Relaxed structures from a DFT study of F on N's site in ZrN (Fm-3m)

They can include metastable forms and reference structures, such as a clean host or a free molecule. Learned potentials proposed many of the starting structures, and made any amorphous part.

A periodic cell (FN63Zr64), relaxed in PBEsol:
128
Lattice="0 9.1045 9.1045 9.1045 0 9.1045 9.1045 9.1045 0" pbc="T T T"
Zr 0.032 0.032 0.031
Zr 4.519 4.519 0.031
F 2.276 2.275 2.274
N 4.54 4.539 2.275
Zr 6.83 4.574 2.275
Zr 4.574 6.829 2.275
N 6.828 6.827 2.275
Zr 9.082 6.826 2.275
Zr 6.827 9.081 2.275
N 9.116 9.116 2.275
Zr 4.519 0.031 4.519
N 4.54 2.275 4.539
Zr 0.032 4.519 4.519
N 2.276 4.539 4.539
Zr 4.519 4.519 4.519
Zr 9.137 9.136 4.519
N 11.38 9.116 4.539
N 9.116 11.38 4.539
Zr 6.829 2.275 4.573
N 6.829 4.555 4.555
Zr 2.276 6.829 4.573
N 4.555 6.829 4.555
Zr 6.828 6.827 4.58
N 9.101 6.826 4.554
Zr 11.38 6.826 4.573
N 6.826 9.1 4.555
Zr 6.826 11.38 4.573
Zr 11.38 11.379 4.733
Zr 4.574 2.275 6.829
N 6.828 2.275 6.827
Zr 9.082 2.275 6.826
Zr 2.275 4.574 6.828
N 4.555 4.555 6.829
Zr 6.828 4.58 6.827
N 9.1 4.555 6.826
Zr 11.38 4.573 6.825
N 2.276 6.827 6.827
Zr 4.581 6.827 6.827
N 6.828 6.827 6.827
Zr 9.075 6.827 6.827
N 11.38 6.827 6.827
Zr 2.275 9.081 6.825
N 4.555 9.1 6.826
Zr 6.828 9.075 6.827
N 9.1 9.1 6.829
Zr 11.38 9.081 6.828
N 13.66 9.1 6.829
Zr 4.574 11.38 6.826
N 6.828 11.38 6.827
Zr 9.082 11.38 6.829
N 9.1 13.659 6.828
N 11.38 11.38 6.859
Zr 6.826 2.275 9.081
N 9.116 2.275 9.116
Zr 9.137 4.519 9.135
N 11.38 4.539 9.116
N 6.826 4.555 9.1
Zr 2.276 6.826 9.081
N 4.555 6.826 9.1
Zr 6.828 6.827 9.075
N 9.1 6.829 9.1
Zr 11.381 6.829 9.082
N 13.66 6.829 9.1
N 2.276 9.116 9.115
Zr 4.519 9.136 9.135
N 6.83 9.1 9.1
Zr 9.131 9.131 9.13
N 11.38 9.105 9.105
Zr 13.629 9.131 9.13
N 15.931 9.1 9.1
N 4.54 11.38 9.116
Zr 6.829 11.38 9.081
N 9.106 11.38 9.105
Zr 11.38 11.38 9.063
N 13.654 11.38 9.105
Zr 9.131 13.628 9.13
Zr 13.629 13.628 9.13
N 6.829 13.659 9.1
N 11.38 13.654 9.105
N 9.101 15.93 9.1
N 9.116 4.539 11.379
Zr 6.827 4.573 11.38
Zr 11.38 4.734 11.38
Zr 4.574 6.826 11.379
N 6.828 6.827 11.379
Zr 9.082 6.829 11.379
N 11.38 6.86 11.38
N 4.54 9.115 11.379
Zr 6.829 9.081 11.38
N 9.106 9.105 11.379
Zr 11.38 9.064 11.379
N 13.655 9.105 11.379
Zr 4.734 11.379 11.379
N 6.86 11.38 11.379
Zr 9.064 11.38 11.379
N 11.38 11.38 11.379
Zr 13.696 11.38 11.379
N 15.9 11.379 11.379
Zr 18.026 11.379 11.379
N 9.106 13.654 11.379
Zr 11.38 13.696 11.379
N 13.654 13.654 11.379
N 11.38 15.9 11.38
Zr 11.38 18.026 11.38
Zr 9.131 9.131 13.629
Zr 13.629 9.131 13.629
Zr 9.131 13.628 13.629
Zr 13.629 13.628 13.629
N 9.1 6.829 13.659
N 6.83 9.1 13.659
N 11.38 9.105 13.653
N 9.106 11.38 13.653
Zr 11.38 11.38 13.695
N 13.654 11.38 13.653
N 11.38 13.654 13.653
N 15.931 13.659 13.659
N 13.66 15.93 13.659
Zr 15.932 15.932 13.684
N 9.1 9.1 15.93
N 11.38 11.379 15.899
N 13.66 13.659 15.93
Zr 15.933 13.685 15.931
Zr 13.685 15.932 15.932
N 15.932 15.932 15.932
Zr 18.18 15.932 15.932
Zr 15.933 18.179 15.931
Zr 11.38 11.379 18.025
Zr 15.932 15.932 18.179
